Relaxed structures: Fm-3m Pt(111) on P63/mmc TlInS2(0001)

7 cells of Pt(111) on 4 of TlInS2(0001), with [12-3] along [11-20]; the film is strained by +4.4% and +4.4% in the plane and −4.9% along its normal. The learned potential PET-MAD placed the film on the substrate, for up to three pairs of terminations. DFT then relaxed up to 6 Å on each side of the interface, with the rest of the substrate held and the rest of the film rigid, and the same atoms of each slab alone.

The interface (In12Pt42S24Tl12), relaxed in r2SCAN+rVV10:
90
Lattice="-7.6843 0 0 3.8422 -6.6548 0 0 0 48" pbc="T T F"
Tl -1.889 -5.525 6.773
Tl -3.81 -2.198 6.773
S -3.827 -4.425 8.711
S -0.015 -4.443 8.749
S -5.748 -1.098 8.711
S -1.936 -1.115 8.749
In 0.019 -6.643 10.169
In -1.902 -3.315 10.169
In 1.902 -3.336 10.171
In -0.019 -0.008 10.171
S -1.944 -5.557 11.61
S 1.937 -5.534 11.614
S -3.865 -2.229 11.61
S 0.016 -2.207 11.614
Tl -3.842 -4.436 13.887
Tl 0 -4.436 13.887
Tl -5.763 -1.109 13.887
Tl -1.921 -1.109 13.887
S -1.921 -5.546 16.16
S 1.921 -5.546 16.16
S -3.842 -2.218 16.16
S 0 -2.218 16.16
In -1.921 -3.327 17.604
In 1.921 -3.327 17.604
In -3.842 0 17.604
In 0 0 17.604
S -3.842 -4.436 19.047
S 0 -4.436 19.047
S -5.763 -1.109 19.047
S -1.921 -1.109 19.047
Tl -1.921 -5.546 21.32
Tl 1.921 -5.546 21.32
Tl -3.842 -2.218 21.32
Tl 0 -2.218 21.32
S -3.852 -4.442 23.528
S -0.02 -4.439 23.603
S -5.733 -1.094 23.591
S -1.939 -1.118 23.584
In 3.829 -6.65 25.005
In -1.974 -3.345 24.978
In 1.92 -3.343 25.028
In 0.027 -6.643 25.05
S 0.001 -2.211 26.41
S -1.953 -5.553 26.484
S 1.973 -5.529 26.464
S -3.86 -2.253 26.48
Tl -3.785 -4.409 28.3
Tl -6.191 -1.226 28.333
Pt -3.14 -6.141 30.451
Pt -0.357 -5.173 30.5
Pt 2.273 -4.206 30.492
Pt -2.518 -3.239 30.483
Pt 0.108 -2.375 30.497
Pt -4.654 -1.346 30.512
Pt -2.017 -0.414 30.495
Pt -6.417 -1.04 32.647
Pt 2.927 -5.795 32.668
Pt -2.03 -4.869 32.664
Pt 0.73 -3.901 32.691
Pt -4.213 -2.948 32.67
Pt -1.48 -2.006 32.685
Pt -3.657 -0.093 32.692
Pt -1.471 -6.441 34.804
Pt 1.276 -5.481 34.821
Pt -3.666 -4.535 34.799
Pt -0.928 -3.585 34.809
Pt -5.868 -2.624 34.804
Pt -3.12 -1.683 34.811
Pt -0.376 -0.73 34.808
Pt -3.12 -6.117 36.932
Pt -0.376 -5.167 36.932
Pt 2.369 -4.216 36.932
Pt -2.571 -3.265 36.932
Pt 0.173 -2.314 36.932
Pt -4.767 -1.364 36.932
Pt -2.022 -0.413 36.932
Pt 2.919 -5.799 39.067
Pt -2.021 -4.848 39.067
Pt 0.724 -3.898 39.067
Pt -4.216 -2.947 39.067
Pt -1.472 -1.996 39.067
Pt -6.412 -1.046 39.067
Pt -3.667 -0.095 39.067
Pt -1.468 -6.431 41.235
Pt 1.276 -5.48 41.235
Pt -3.664 -4.529 41.235
Pt -0.92 -3.579 41.235
Pt -5.859 -2.628 41.235
Pt -3.115 -1.677 41.235
Pt -0.371 -0.726 41.235

The strained slab of Fm-3m Pt(111) alone (Pt42), relaxed in r2SCAN+rVV10:
42
Lattice="-7.6843 0 0 3.8422 -6.6548 0 0 0 24" pbc="T T F"
Pt -3.126 -6.121 6.653
Pt -0.381 -5.17 6.653
Pt 2.363 -4.22 6.653
Pt -2.577 -3.269 6.653
Pt 0.168 -2.318 6.653
Pt -4.772 -1.368 6.653
Pt -2.028 -0.417 6.653
Pt 2.911 -5.804 8.825
Pt -2.029 -4.853 8.825
Pt 0.715 -3.903 8.825
Pt -4.225 -2.952 8.825
Pt -1.48 -2.001 8.825
Pt -6.42 -1.05 8.825
Pt -3.676 -0.1 8.825
Pt -1.482 -6.438 10.945
Pt 1.262 -5.487 10.945
Pt -3.678 -4.537 10.945
Pt -0.933 -3.586 10.945
Pt -5.873 -2.635 10.945
Pt -3.129 -1.685 10.945
Pt -0.384 -0.734 10.945
Pt -3.128 -6.122 13.072
Pt -0.384 -5.171 13.072
Pt 2.36 -4.221 13.072
Pt -2.58 -3.27 13.072
Pt 0.165 -2.319 13.072
Pt -4.775 -1.369 13.072
Pt -2.031 -0.418 13.072
Pt 2.91 -5.804 15.207
Pt -2.029 -4.853 15.207
Pt 0.715 -3.903 15.207
Pt -4.225 -2.952 15.207
Pt -1.48 -2.001 15.207
Pt -6.42 -1.051 15.207
Pt -3.676 -0.1 15.207
Pt -1.477 -6.436 17.375
Pt 1.267 -5.485 17.375
Pt -3.672 -4.534 17.375
Pt -0.928 -3.583 17.375
Pt -5.868 -2.633 17.375
Pt -3.124 -1.682 17.375
Pt -0.379 -0.731 17.375
